Relaxed structures: Fm-3m SrS(100) on P-3m1 SrZn2As2(10-11)

4 cells of SrS(100) on 2 of SrZn2As2(10-11), with [011] along [1-210]; the film is strained by −1.4% and −4.8% in the plane and +1.1% along its normal. The learned potential PET-MAD placed the film on the substrate, for up to three pairs of terminations. DFT then relaxed up to 6 Å on each side of the interface, with the rest of the substrate held and the rest of the film rigid, and the same atoms of each slab alone.

The interface (28 As, 24 S, 38 Sr and 28 Zn atoms), relaxed in r2SCAN+rVV10:
118
Lattice="4.2022 0 0 0 16.2186 0 0 0 51.84" pbc="T T F"
Zn 4.199 2.88 6.82
Zn 2.098 10.989 6.82
As 2.097 4.111 6.974
As 4.198 12.22 6.974
Sr 4.194 6.382 7.157
Sr 2.092 14.491 7.157
As 4.194 0.538 7.356
As 2.093 8.647 7.356
Zn 2.095 1.651 8.278
Zn 4.196 9.76 8.278
Zn 2.102 4.517 9.493
Zn 0.001 12.626 9.493
As 4.2 5.735 10.231
As 2.099 13.845 10.231
Sr 2.096 8.035 10.463
Sr 4.197 16.145 10.463
As 2.098 2.232 10.698
As 4.199 10.341 10.698
Zn 0 3.435 11.413
Zn 2.101 11.545 11.413
Zn 0 6.194 12.743
Zn 2.101 14.303 12.743
As 2.101 7.382 13.503
As 0 15.491 13.503
Sr 2.101 1.577 13.704
Sr 0 9.686 13.704
As 0 3.88 13.904
As 2.101 11.99 13.904
Zn 2.101 5.069 14.665
Zn 0 13.178 14.665
Zn 2.101 7.827 15.995
Zn 0 15.936 15.995
As 2.101 0.906 16.756
As 0 9.015 16.756
Sr 0 3.21 16.956
Sr 2.101 11.319 16.956
As 2.101 5.514 17.156
As 0 13.623 17.156
Zn 0 6.702 17.917
Zn 2.101 14.811 17.917
Zn 2.101 1.351 19.247
Zn 0 9.46 19.247
As 0 2.539 20.008
As 2.101 10.648 20.008
Sr 2.101 4.843 20.208
Sr 0 12.952 20.208
As 0 7.147 20.409
As 2.101 15.256 20.409
Zn 0 0.226 21.169
Zn 2.101 8.335 21.169
Zn 0 2.984 22.499
Zn 2.101 11.093 22.499
As 2.138 4.182 23.233
As 4.165 12.291 23.233
Sr 0.069 6.487 23.465
Sr 2.031 14.596 23.465
As 4.081 0.676 23.662
As 2.221 8.785 23.662
Zn 1.944 1.88 24.384
Zn 0.155 9.989 24.384
Zn 2.138 4.72 25.672
Zn 4.165 12.829 25.673
As 0.138 5.866 26.566
As 1.962 13.975 26.565
Sr 3.913 0.088 26.748
Sr 2.388 8.196 26.748
As 1.779 2.365 26.852
As 0.319 10.474 26.852
Zn 3.834 3.597 27.47
Zn 2.466 11.706 27.47
Sr 1.016 5.902 29.729
Sr 1.079 14.01 29.727
S 3.022 7.949 29.814
S 3.275 16.058 29.814
Sr 1.198 1.854 29.938
S 3.259 3.87 29.92
Sr 0.896 9.964 29.938
S 3.038 11.98 29.92
S 1.075 1.85 32.916
Sr 3.17 3.891 32.903
S 1.044 5.909 32.855
Sr 3.123 7.921 32.865
S 1.016 9.96 32.916
Sr 3.125 12.001 32.903
S 1.048 14.018 32.855
Sr 3.171 16.03 32.865
Sr 1.046 1.852 35.919
S 3.147 3.879 35.919
Sr 1.046 5.906 35.919
S 3.147 7.934 35.919
Sr 1.046 9.961 35.919
S 3.147 11.988 35.919
Sr 1.046 14.016 35.919
S 3.147 16.043 35.919
S 1.046 1.852 38.965
Sr 3.147 3.879 38.965
S 1.046 5.906 38.965
Sr 3.147 7.934 38.965
S 1.046 9.961 38.965
Sr 3.147 11.988 38.965
S 1.046 14.016 38.965
Sr 3.147 16.043 38.965
Sr 1.049 1.855 42.014
S 3.151 3.885 41.996
Sr 1.049 5.91 42.014
S 3.151 7.939 41.996
Sr 1.049 9.965 42.014
S 3.151 11.994 41.996
Sr 1.049 14.019 42.014
S 3.151 16.049 41.996
S 1.05 1.857 45.033
Sr 3.152 3.883 44.99
S 1.05 5.911 45.033
Sr 3.152 7.937 44.99
S 1.05 9.966 45.033
Sr 3.152 11.992 44.99
S 1.05 14.02 45.033
Sr 3.152 16.047 44.99

The strained slab of Fm-3m SrS(100) alone (24 S and 24 Sr atoms), relaxed in r2SCAN+rVV10:
48
Lattice="4.2022 0 0 0 16.2186 0 0 0 28.8" pbc="T T F"
S 3.148 3.877 6.81
S 3.148 7.932 6.81
S 3.148 11.987 6.81
S 3.148 16.041 6.81
Sr 1.048 1.85 6.854
Sr 1.048 5.904 6.854
Sr 1.048 9.959 6.854
Sr 1.048 14.014 6.854
S 1.044 1.85 9.847
Sr 3.146 3.876 9.828
S 1.044 5.905 9.847
Sr 3.146 7.931 9.828
S 1.044 9.959 9.847
Sr 3.146 11.986 9.828
S 1.044 14.014 9.847
Sr 3.146 16.04 9.828
Sr 1.044 1.847 12.876
S 3.145 3.874 12.876
Sr 1.044 5.902 12.876
S 3.145 7.929 12.876
Sr 1.044 9.956 12.876
S 3.145 11.983 12.876
Sr 1.044 14.011 12.876
S 3.145 16.038 12.876
S 1.044 1.847 15.922
Sr 3.145 3.874 15.922
S 1.044 5.902 15.922
Sr 3.145 7.929 15.922
S 1.044 9.956 15.922
Sr 3.145 11.983 15.922
S 1.044 14.011 15.922
Sr 3.145 16.038 15.922
Sr 1.047 1.85 18.971
S 3.148 3.88 18.953
Sr 1.047 5.905 18.971
S 3.148 7.934 18.953
Sr 1.047 9.96 18.971
S 3.148 11.989 18.953
Sr 1.047 14.014 18.971
S 3.148 16.044 18.953
Sr 3.149 3.878 21.947
Sr 3.149 7.933 21.947
Sr 3.149 11.987 21.947
Sr 3.149 16.042 21.947
S 1.048 1.852 21.99
S 1.048 5.906 21.99
S 1.048 9.961 21.99
S 1.048 14.015 21.99
